Relaxed structures: Fd-3m LuIr2(111) on R3m InSe(0001)

4 cells of LuIr2(111) on 7 of InSe(0001), with [1-10] along [41-50]; the film is strained by +1.3% and +1.3% in the plane and −0.8% along its normal. The learned potential PET-MAD placed the film on the substrate, for up to three pairs of terminations. DFT then relaxed up to 6 Å on each side of the interface, with the rest of the substrate held and the rest of the film rigid, and the same atoms of each slab alone.

The interface (42 In, 48 Ir, 24 Lu and 42 Se atoms), relaxed in r2SCAN+rVV10:
156
Lattice="-2.011 10.4495 0 -8.044 -6.9663 0 0 0 50.4" pbc="T T F"
Se -8.039 -6.96 7.634
Se -6.028 -3.477 7.634
Se -8.039 0.006 7.634
Se -4.017 0.006 7.634
Se -6.028 3.489 7.634
Se -2.006 3.489 7.634
Se -4.017 6.972 7.634
In -8.039 -4.638 8.907
In -6.028 -1.155 8.907
In -2.006 -1.155 8.907
In -8.039 2.328 8.907
In -4.017 2.328 8.907
In -6.028 5.812 8.907
In -2.006 5.812 8.907
In -8.044 -4.644 11.703
In -6.033 -1.161 11.703
In -2.011 -1.161 11.703
In -8.044 2.322 11.703
In -4.022 2.322 11.703
In -6.033 5.805 11.703
In -2.011 5.805 11.703
Se -6.033 -3.483 12.973
Se -8.044 0 12.973
Se -4.022 0 12.973
Se 0 0 12.973
Se -6.033 3.483 12.973
Se -2.011 3.483 12.973
Se -4.022 6.966 12.973
Se -8.044 -4.644 16.077
Se -6.033 -1.161 16.077
Se -2.011 -1.161 16.077
Se -8.044 2.322 16.077
Se -4.022 2.322 16.077
Se -6.033 5.805 16.077
Se -2.011 5.805 16.077
In -8.044 -2.322 17.347
In -4.022 -2.322 17.347
In -6.033 1.161 17.347
In -2.011 1.161 17.347
In -8.044 4.644 17.347
In -4.022 4.644 17.347
In -2.011 8.127 17.347
In -8.044 -2.322 20.135
In -4.022 -2.322 20.135
In -6.033 1.161 20.135
In -2.011 1.161 20.135
In -8.044 4.644 20.135
In -4.022 4.644 20.135
In -2.011 8.127 20.135
Se -8.044 -4.644 21.405
Se -6.033 -1.161 21.405
Se -2.011 -1.161 21.405
Se -8.044 2.322 21.405
Se -4.022 2.322 21.405
Se -6.033 5.805 21.405
Se -2.011 5.805 21.405
Se -8.044 -2.322 24.51
Se -4.022 -2.322 24.51
Se -6.033 1.161 24.51
Se -2.011 1.161 24.51
Se -8.044 4.644 24.51
Se -4.022 4.644 24.51
Se -2.011 8.127 24.51
In -6.024 3.48 25.692
In -6.085 -3.489 25.766
In -8.036 0.012 25.813
In -4.004 0.038 25.765
In -10.043 3.445 25.825
In -2.026 3.488 25.802
In -4.053 6.971 25.823
In -7.836 -6.04 28.508
In -5.399 -3.041 28.47
In -8.41 -0.669 28.491
In -4.525 -0.331 28.517
In -5.648 3.172 28.462
In -1.119 3.489 28.468
In -3.189 6.676 28.544
Se -6.621 0.95 29.815
Se -3.441 4.141 29.82
Se -7.305 4.954 29.76
Se -3.048 0.619 30.579
Se -9.878 2.676 30.595
Se -4.679 7.501 30.645
Se -7.031 -2.989 30.776
Lu -0.755 1.837 31.828
Lu -4.837 -1.503 31.866
Lu -5.788 3.533 31.915
Lu -1.925 7.081 31.857
Ir -5.764 -4.752 32.153
Ir -1.841 -1.035 32.173
Ir -6.748 0.766 32.223
Ir -2.933 4.187 32.209
Lu -7.86 -2.159 33.144
Lu -3.78 1.273 33.106
Lu -8.816 3.036 33.053
Lu -4.877 6.468 33.102
Ir -5.329 -3.098 34.347
Ir -7.292 -4.808 34.423
Ir -3.306 -1.322 34.41
Ir -5.855 -0.456 34.434
Ir -8.323 0.437 34.372
Ir -1.264 0.405 34.363
Ir -1.801 3.033 34.356
Ir -6.817 4.735 34.434
Ir -2.318 5.603 34.416
Ir -2.828 8.226 34.354
Ir -6.333 2.12 34.468
Ir -4.279 3.889 34.484
Lu -7.836 -2.224 36.216
Lu -3.794 1.244 36.202
Lu -8.85 3.01 36.181
Lu -4.821 6.496 36.198
Ir -4.841 -1.682 36.495
Ir -0.802 1.865 36.492
Ir -5.815 3.561 36.538
Ir -1.799 7.076 36.49
Lu -5.825 -4.547 37.099
Lu -1.803 -1.064 37.099
Lu -6.83 0.678 37.099
Lu -2.808 4.161 37.099
Ir -7.844 -6.285 38.698
Ir -8.332 -3.687 38.696
Ir -3.822 -2.802 38.698
Ir -6.307 -1.934 38.706
Ir -8.849 -1.061 38.698
Ir -4.31 -0.204 38.696
Ir -9.338 1.537 38.696
Ir -2.285 1.549 38.706
Ir -4.827 2.423 38.698
Ir -7.313 3.29 38.706
Ir -5.316 5.021 38.696
Ir -3.291 6.774 38.706
Lu -5.822 -4.554 40.337
Lu -1.8 -1.071 40.337
Lu -6.827 0.67 40.337
Lu -2.805 4.154 40.337
Ir -7.831 -2.22 40.769
Ir -3.809 1.263 40.769
Ir -8.837 3.004 40.769
Ir -4.815 6.487 40.769
Lu -4.816 -1.655 41.639
Lu -0.794 1.828 41.639
Lu -5.821 3.569 41.639
Lu -1.799 7.053 41.639
Ir -6.809 -3.421 42.833
Ir -7.314 -0.752 42.832
Ir -2.787 0.062 42.833
Ir -5.345 0.946 42.829
Ir -7.814 1.803 42.833
Ir -3.292 2.731 42.832
Ir -1.323 4.43 42.829
Ir -8.319 4.473 42.832
Ir -3.792 5.286 42.833
Ir -6.35 6.171 42.829
Ir -4.297 7.956 42.832
Ir -2.328 9.654 42.829

The strained slab of Fd-3m LuIr2(111) alone (48 Ir and 24 Lu atoms), relaxed in r2SCAN+rVV10:
72
Lattice="-2.011 10.4495 0 -8.044 -6.9663 0 0 0 24" pbc="T T F"
Lu -4.811 -1.633 6.543
Lu -0.789 1.85 6.543
Lu -5.816 3.592 6.543
Lu -1.794 7.075 6.543
Ir -5.819 -4.545 6.857
Ir -1.797 -1.061 6.857
Ir -6.824 0.68 6.857
Ir -2.802 4.163 6.857
Lu -7.829 -2.219 7.643
Lu -3.807 1.264 7.643
Lu -8.835 3.006 7.643
Lu -4.813 6.489 7.643
Ir -7.298 -4.82 9.046
Ir -5.315 -3.1 9.032
Ir -3.276 -1.337 9.046
Ir -5.838 -0.456 9.045
Ir -8.303 0.405 9.046
Ir -1.292 0.383 9.032
Ir -6.32 2.125 9.032
Ir -1.816 3.028 9.045
Ir -4.281 3.888 9.046
Ir -6.843 4.769 9.045
Ir -2.298 5.608 9.032
Ir -2.821 8.252 9.045
Lu -7.826 -2.212 10.783
Lu -3.804 1.271 10.783
Lu -8.831 3.012 10.783
Lu -4.809 6.495 10.783
Ir -4.812 -1.634 11.128
Ir -0.79 1.849 11.128
Ir -5.817 3.59 11.128
Ir -1.795 7.074 11.128
Lu -5.817 -4.538 11.713
Lu -1.795 -1.055 11.713
Lu -6.822 0.687 11.713
Lu -2.8 4.17 11.713
Ir -7.836 -6.276 13.311
Ir -8.325 -3.678 13.31
Ir -3.814 -2.793 13.311
Ir -6.299 -1.925 13.319
Ir -8.841 -1.052 13.311
Ir -4.303 -0.195 13.31
Ir -9.33 1.546 13.31
Ir -2.277 1.558 13.319
Ir -4.819 2.432 13.311
Ir -7.305 3.299 13.319
Ir -5.308 5.029 13.31
Ir -3.283 6.783 13.319
Lu -5.814 -4.545 14.95
Lu -1.792 -1.062 14.95
Lu -6.819 0.679 14.95
Lu -2.797 4.162 14.95
Ir -7.823 -2.212 15.383
Ir -3.801 1.272 15.383
Ir -8.829 3.013 15.383
Ir -4.807 6.496 15.383
Lu -4.808 -1.646 16.252
Lu -0.786 1.837 16.252
Lu -5.814 3.578 16.252
Lu -1.792 7.061 16.252
Ir -6.801 -3.413 17.446
Ir -7.306 -0.743 17.446
Ir -2.779 0.071 17.446
Ir -5.337 0.955 17.442
Ir -7.806 1.812 17.446
Ir -3.284 2.74 17.446
Ir -1.315 4.438 17.442
Ir -8.311 4.482 17.446
Ir -3.784 5.295 17.446
Ir -6.342 6.18 17.442
Ir -4.289 7.965 17.446
Ir -2.32 9.663 17.442

The interface (42 In, 48 Ir, 24 Lu and 42 Se atoms), relaxed in r2SCAN+rVV10:
156
Lattice="-2.011 10.4495 0 -8.044 -6.9663 0 0 0 50.4" pbc="T T F"
Se -8.039 -6.96 7.467
Se -6.028 -3.477 7.467
Se -8.039 0.006 7.467
Se -4.017 0.006 7.467
Se -6.028 3.489 7.467
Se -2.006 3.489 7.467
Se -4.017 6.972 7.467
In -8.039 -4.638 8.74
In -6.028 -1.155 8.74
In -2.006 -1.155 8.74
In -8.039 2.328 8.74
In -4.017 2.328 8.74
In -6.028 5.812 8.74
In -2.006 5.812 8.74
In -8.044 -4.644 11.536
In -6.033 -1.161 11.536
In -2.011 -1.161 11.536
In -8.044 2.322 11.536
In -4.022 2.322 11.536
In -6.033 5.805 11.536
In -2.011 5.805 11.536
Se -6.033 -3.483 12.806
Se -8.044 0 12.806
Se -4.022 0 12.806
Se 0 0 12.806
Se -6.033 3.483 12.806
Se -2.011 3.483 12.806
Se -4.022 6.966 12.806
Se -8.044 -4.644 15.911
Se -6.033 -1.161 15.911
Se -2.011 -1.161 15.911
Se -8.044 2.322 15.911
Se -4.022 2.322 15.911
Se -6.033 5.805 15.911
Se -2.011 5.805 15.911
In -8.044 -2.322 17.18
In -4.022 -2.322 17.18
In -6.033 1.161 17.18
In -2.011 1.161 17.18
In -8.044 4.644 17.18
In -4.022 4.644 17.18
In -2.011 8.127 17.18
In -8.044 -2.322 19.968
In -4.022 -2.322 19.968
In -6.033 1.161 19.968
In -2.011 1.161 19.968
In -8.044 4.644 19.968
In -4.022 4.644 19.968
In -2.011 8.127 19.968
Se -8.044 -4.644 21.239
Se -6.033 -1.161 21.239
Se -2.011 -1.161 21.239
Se -8.044 2.322 21.239
Se -4.022 2.322 21.239
Se -6.033 5.805 21.239
Se -2.011 5.805 21.239
Se -8.044 -2.322 24.343
Se -4.022 -2.322 24.343
Se -6.033 1.161 24.343
Se -2.011 1.161 24.343
Se -8.044 4.644 24.343
Se -4.022 4.644 24.343
Se -2.011 8.127 24.343
In -6.027 -3.477 25.608
In -8.043 0.001 25.575
In -4.022 -0.005 25.604
In -0.005 -0.003 25.603
In -6.031 3.491 25.601
In -2.012 3.484 25.623
In -4.03 6.966 25.635
In -7.938 -0.018 28.332
In -6.114 -3.363 28.406
In -0.126 0.013 28.39
In -4.007 0.059 28.399
In -6.014 3.514 28.383
In -2.057 3.482 28.432
In -4.163 6.88 28.472
Se -8.12 4.692 29.587
Se -2 8.05 29.563
Se -6.009 1.231 29.732
Se -8.131 -2.252 29.754
Se -4.121 -2.263 29.842
Se -2.037 1.176 29.775
Se -4.073 4.578 29.878
Ir -8.063 5.154 31.999
Ir -1.569 7.883 31.958
Ir -4.616 -0.865 32.105
Ir -5.067 1.761 32.175
Ir -3.026 3.433 32.162
Ir -5.487 4.372 32.223
Ir -1.01 5.219 32.23
Ir -6.05 6.95 32.163
Ir -8.514 -4.388 32.305
Ir -2.131 -1.711 32.31
Ir -7.189 0.03 32.325
Ir -0.064 0.036 32.302
Lu -6.529 -2.643 33.399
Lu -2.598 0.888 33.434
Lu -7.592 2.64 33.4
Lu -3.49 6.107 33.385
Ir -6.672 5.49 34.217
Ir -5.51 0.295 34.259
Ir -1.592 3.784 34.287
Ir -2.458 8.874 34.252
Lu -7.6 -5.521 34.706
Lu -3.558 -2.051 34.667
Lu -8.55 -0.313 34.706
Lu -4.564 3.226 34.671
Ir -5.594 -3.755 36.308
Ir -8.078 -2.879 36.322
Ir -6.081 -1.192 36.302
Ir -1.498 -0.313 36.3
Ir -3.996 0.549 36.323
Ir -6.511 1.48 36.325
Ir -9.031 2.268 36.324
Ir -2.039 2.259 36.323
Ir -7.103 4.025 36.309
Ir -2.592 4.917 36.345
Ir -5.085 5.807 36.298
Ir -3.085 7.485 36.326
Lu -7.58 -5.567 37.927
Lu -3.558 -2.084 37.927
Lu -8.586 -0.342 37.927
Lu -4.564 3.141 37.927
Ir -6.578 -2.663 38.47
Ir -2.556 0.821 38.47
Ir -7.584 2.562 38.47
Ir -3.562 6.045 38.47
Lu -5.568 0.236 38.886
Lu -1.546 3.719 38.886
Lu -6.574 5.461 38.886
Lu -2.551 8.944 38.886
Ir -7.086 -4.139 40.573
Ir -5.038 -2.383 40.577
Ir -7.581 -1.485 40.584
Ir -3.064 -0.656 40.573
Ir -8.091 1.085 40.573
Ir -1.016 1.101 40.577
Ir -3.558 1.998 40.584
Ir -6.044 2.842 40.577
Ir -8.586 3.74 40.584
Ir -4.069 4.569 40.573
Ir -2.022 6.325 40.577
Ir -4.564 7.223 40.584
Lu -5.563 0.233 42.02
Lu -1.541 3.716 42.02
Lu -6.568 5.458 42.02
Lu -2.546 8.941 42.02
Ir -7.575 -5.574 42.789
Ir -3.553 -2.091 42.789
Ir -8.58 -0.349 42.789
Ir -4.558 3.134 42.789
Lu -6.572 -2.674 43.079
Lu -2.55 0.809 43.079
Lu -7.578 2.55 43.079
Lu -3.556 6.033 43.079

The strained slab of Fd-3m LuIr2(111) alone (48 Ir and 24 Lu atoms), relaxed in r2SCAN+rVV10:
72
Lattice="-2.011 10.4495 0 -8.044 -6.9663 0 0 0 24" pbc="T T F"
Ir -6.158 -5.218 6.554
Ir -4.12 -3.452 6.569
Ir -2.136 -1.734 6.554
Ir -4.613 -0.877 6.554
Ir -7.164 0.008 6.555
Ir -0.098 0.03 6.57
Ir -5.125 1.772 6.568
Ir -0.591 2.605 6.553
Ir -3.141 3.49 6.555
Ir -5.619 4.347 6.553
Ir -1.104 5.255 6.568
Ir -1.596 7.831 6.554
Lu -6.643 -2.607 7.724
Lu -2.621 0.877 7.725
Lu -7.649 2.618 7.726
Lu -3.627 6.101 7.725
Ir -5.64 0.297 8.628
Ir -1.618 3.78 8.628
Ir -6.645 5.521 8.628
Ir -2.624 9.004 8.628
Lu -7.651 -5.515 9.032
Lu -3.629 -2.031 9.032
Lu -8.656 -0.29 9.031
Lu -4.634 3.193 9.032
Ir -5.659 -3.749 10.668
Ir -8.122 -2.897 10.665
Ir -6.152 -1.19 10.663
Ir -1.638 -0.267 10.668
Ir -4.101 0.586 10.665
Ir -6.666 1.475 10.668
Ir -9.128 2.327 10.665
Ir -2.13 2.292 10.663
Ir -7.159 4.034 10.663
Ir -2.643 4.958 10.668
Ir -5.106 5.81 10.665
Ir -3.136 7.517 10.663
Lu -7.654 -5.515 12.29
Lu -3.632 -2.032 12.29
Lu -8.659 -0.29 12.29
Lu -4.637 3.193 12.29
Ir -6.652 -2.611 12.834
Ir -2.63 0.873 12.834
Ir -7.658 2.614 12.834
Ir -3.635 6.097 12.834
Lu -5.642 0.288 13.249
Lu -1.62 3.771 13.249
Lu -6.647 5.513 13.249
Lu -2.625 8.996 13.249
Ir -7.159 -4.087 14.936
Ir -5.112 -2.33 14.94
Ir -7.654 -1.433 14.947
Ir -3.137 -0.604 14.936
Ir -8.165 1.138 14.936
Ir -1.09 1.153 14.94
Ir -3.632 2.05 14.947
Ir -6.118 2.894 14.94
Ir -8.66 3.792 14.947
Ir -4.143 4.621 14.936
Ir -2.096 6.377 14.94
Ir -4.638 7.275 14.947
Lu -5.637 0.286 16.384
Lu -1.615 3.769 16.384
Lu -6.642 5.51 16.384
Lu -2.62 8.993 16.384
Ir -7.649 -5.521 17.153
Ir -3.627 -2.038 17.153
Ir -8.654 -0.297 17.153
Ir -4.632 3.186 17.153
Lu -6.646 -2.622 17.442
Lu -2.624 0.861 17.442
Lu -7.652 2.602 17.442
Lu -3.63 6.086 17.442

The interface (42 In, 48 Ir, 24 Lu and 42 Se atoms), relaxed in r2SCAN+rVV10:
156
Lattice="-2.011 10.4495 0 -8.044 -6.9663 0 0 0 50.4" pbc="T T F"
Se -8.039 -6.96 6.987
Se -6.028 -3.477 6.987
Se -8.039 0.006 6.987
Se -4.017 0.006 6.987
Se -6.028 3.489 6.987
Se -2.006 3.489 6.987
Se -4.017 6.972 6.987
In -8.039 -4.638 8.26
In -6.028 -1.155 8.26
In -2.006 -1.155 8.26
In -8.039 2.328 8.26
In -4.017 2.328 8.26
In -6.028 5.812 8.26
In -2.006 5.812 8.26
In -8.044 -4.644 11.056
In -6.033 -1.161 11.056
In -2.011 -1.161 11.056
In -8.044 2.322 11.056
In -4.022 2.322 11.056
In -6.033 5.805 11.056
In -2.011 5.805 11.056
Se -6.033 -3.483 12.326
Se -8.044 0 12.326
Se -4.022 0 12.326
Se 0 0 12.326
Se -6.033 3.483 12.326
Se -2.011 3.483 12.326
Se -4.022 6.966 12.326
Se -8.044 -4.644 15.43
Se -6.033 -1.161 15.43
Se -2.011 -1.161 15.43
Se -8.044 2.322 15.43
Se -4.022 2.322 15.43
Se -6.033 5.805 15.43
Se -2.011 5.805 15.43
In -8.044 -2.322 16.7
In -4.022 -2.322 16.7
In -6.033 1.161 16.7
In -2.011 1.161 16.7
In -8.044 4.644 16.7
In -4.022 4.644 16.7
In -2.011 8.127 16.7
In -8.044 -2.322 19.488
In -4.022 -2.322 19.488
In -6.033 1.161 19.488
In -2.011 1.161 19.488
In -8.044 4.644 19.488
In -4.022 4.644 19.488
In -2.011 8.127 19.488
Se -8.044 -4.644 20.759
Se -6.033 -1.161 20.759
Se -2.011 -1.161 20.759
Se -8.044 2.322 20.759
Se -4.022 2.322 20.759
Se -6.033 5.805 20.759
Se -2.011 5.805 20.759
Se -8.044 -2.322 23.863
Se -4.022 -2.322 23.863
Se -6.033 1.161 23.863
Se -2.011 1.161 23.863
Se -8.044 4.644 23.863
Se -4.022 4.644 23.863
Se -2.011 8.127 23.863
In -10.049 3.48 25.046
In -6.028 -3.492 25.079
In -8.012 0.006 25.144
In -4.038 -0.008 25.159
In -6.026 3.495 25.178
In -2.019 3.509 25.154
In -4.027 6.989 25.175
In -9.927 3.279 27.812
In -6.025 -3.552 27.872
In -5.302 3.51 27.901
In -4.369 6.383 27.895
In -4.445 0.464 27.954
In -2.306 3.578 28.027
In -7.804 -0.12 28.054
Se -1.931 1.022 28.942
Se -2.156 7.793 28.866
Se -7.803 4.418 28.982
Se -4.078 -2.186 29.058
Se -7.965 -2.517 29.359
Se -6.262 0.898 30.117
Se -3.705 4.258 30.8
Lu -5.716 -1.658 31.331
Lu -6.66 3.581 31.377
Lu -1.63 1.954 31.489
Lu -2.712 7.187 31.491
Ir -6.19 1.006 32.809
Ir -7.214 -5.869 32.918
Ir -5.256 -4.176 32.912
Ir -7.699 -3.284 32.931
Ir -3.177 -2.414 32.921
Ir -1.182 -0.71 32.9
Ir -8.68 1.936 32.937
Ir -4.13 2.736 32.901
Ir -2.152 4.603 32.861
Ir -4.777 5.405 32.89
Ir -8.239 -0.612 32.974
Ir -3.628 0.138 32.953
Lu -5.721 -1.556 34.512
Lu -6.72 3.651 34.52
Lu -1.703 1.932 34.566
Lu -2.719 7.144 34.575
Ir -8.757 -2.137 34.988
Ir -4.779 1.343 34.965
Ir -9.754 3.093 34.975
Ir -5.739 6.57 34.978
Lu -3.72 4.25 35.45
Lu -6.725 -4.448 35.518
Lu -2.719 -0.963 35.526
Lu -7.733 0.773 35.52
Ir -4.731 -2.717 37.102
Ir -7.248 -1.851 37.104
Ir -5.237 -0.106 37.103
Ir -0.709 0.767 37.102
Ir -3.226 1.632 37.104
Ir -5.737 2.508 37.102
Ir -8.253 3.374 37.104
Ir -1.215 3.377 37.103
Ir -6.242 5.119 37.103
Ir -1.715 5.991 37.102
Ir -4.231 6.857 37.104
Ir -2.22 8.602 37.103
Lu -6.74 -4.465 38.736
Lu -2.717 -0.981 38.736
Lu -7.745 0.76 38.736
Lu -3.723 4.243 38.736
Ir -5.739 -1.557 39.235
Ir -1.718 1.926 39.235
Ir -6.745 3.668 39.235
Ir -2.723 7.151 39.235
Lu -8.749 -2.143 39.744
Lu -4.727 1.341 39.744
Lu -9.755 3.082 39.744
Lu -5.732 6.565 39.744
Ir -8.24 -4.746 41.349
Ir -6.228 -3.024 41.344
Ir -4.218 -1.262 41.349
Ir -9.246 0.479 41.349
Ir -2.206 0.459 41.344
Ir -7.233 2.201 41.344
Ir -5.224 3.962 41.349
Ir -3.211 5.684 41.344
Ir -6.744 -0.4 41.361
Ir -2.722 3.083 41.361
Ir -7.75 4.825 41.361
Ir -3.728 8.308 41.361
Lu -8.746 -2.138 42.924
Lu -4.724 1.345 42.924
Lu -9.751 3.086 42.924
Lu -5.729 6.57 42.924
Ir -6.733 -4.461 43.421
Ir -2.711 -0.978 43.421
Ir -7.738 0.763 43.421
Ir -3.716 4.247 43.421

The strained slab of Fd-3m LuIr2(111) alone (48 Ir and 24 Lu atoms), relaxed in r2SCAN+rVV10:
72
Lattice="-2.011 10.4495 0 -8.044 -6.9663 0 0 0 25.6" pbc="T T F"
Lu -5.678 -1.492 6.905
Lu -1.657 1.99 6.905
Lu -6.685 3.733 6.904
Lu -2.661 7.215 6.905
Ir -7.163 -5.846 8.206
Ir -5.219 -4.096 8.203
Ir -7.689 -3.285 8.201
Ir -3.136 -2.369 8.206
Ir -8.168 -0.621 8.207
Ir -1.194 -0.616 8.203
Ir -3.664 0.192 8.202
Ir -6.221 1.127 8.201
Ir -8.69 1.941 8.201
Ir -4.141 2.856 8.207
Ir -2.202 4.613 8.202
Ir -4.675 5.415 8.201
Lu -5.684 -1.511 9.921
Lu -1.662 1.972 9.921
Lu -6.69 3.714 9.921
Lu -2.668 7.197 9.921
Ir -8.704 -2.1 10.266
Ir -4.683 1.384 10.266
Ir -9.708 3.125 10.266
Ir -5.686 6.607 10.266
Lu -6.687 -4.407 10.834
Lu -2.665 -0.925 10.835
Lu -7.692 0.818 10.834
Lu -3.671 4.3 10.835
Ir -4.677 -2.67 12.414
Ir -7.193 -1.804 12.415
Ir -5.182 -0.06 12.414
Ir -0.655 0.813 12.414
Ir -3.171 1.679 12.415
Ir -5.682 2.555 12.414
Ir -8.199 3.42 12.415
Ir -1.16 3.424 12.414
Ir -6.188 5.165 12.414
Ir -1.66 6.038 12.414
Ir -4.177 6.904 12.415
Ir -2.166 8.648 12.414
Lu -6.685 -4.418 14.047
Lu -2.663 -0.935 14.047
Lu -7.69 0.807 14.047
Lu -3.668 4.29 14.047
Ir -5.685 -1.511 14.546
Ir -1.663 1.972 14.546
Ir -6.69 3.714 14.546
Ir -2.668 7.197 14.546
Lu -8.694 -2.096 15.055
Lu -4.672 1.387 15.055
Lu -9.7 3.129 15.055
Lu -5.678 6.612 15.055
Ir -8.185 -4.699 16.66
Ir -6.173 -2.977 16.655
Ir -4.163 -1.216 16.66
Ir -6.69 -0.354 16.672
Ir -9.191 0.526 16.66
Ir -2.151 0.506 16.655
Ir -7.178 2.247 16.655
Ir -2.668 3.129 16.672
Ir -5.169 4.009 16.66
Ir -7.695 4.871 16.672
Ir -3.156 5.73 16.655
Ir -3.673 8.354 16.672
Lu -8.691 -2.092 18.235
Lu -4.669 1.391 18.235
Lu -9.697 3.133 18.235
Lu -5.675 6.616 18.235
Ir -6.678 -4.415 18.732
Ir -2.656 -0.932 18.732
Ir -7.684 0.81 18.732
Ir -3.662 4.293 18.732
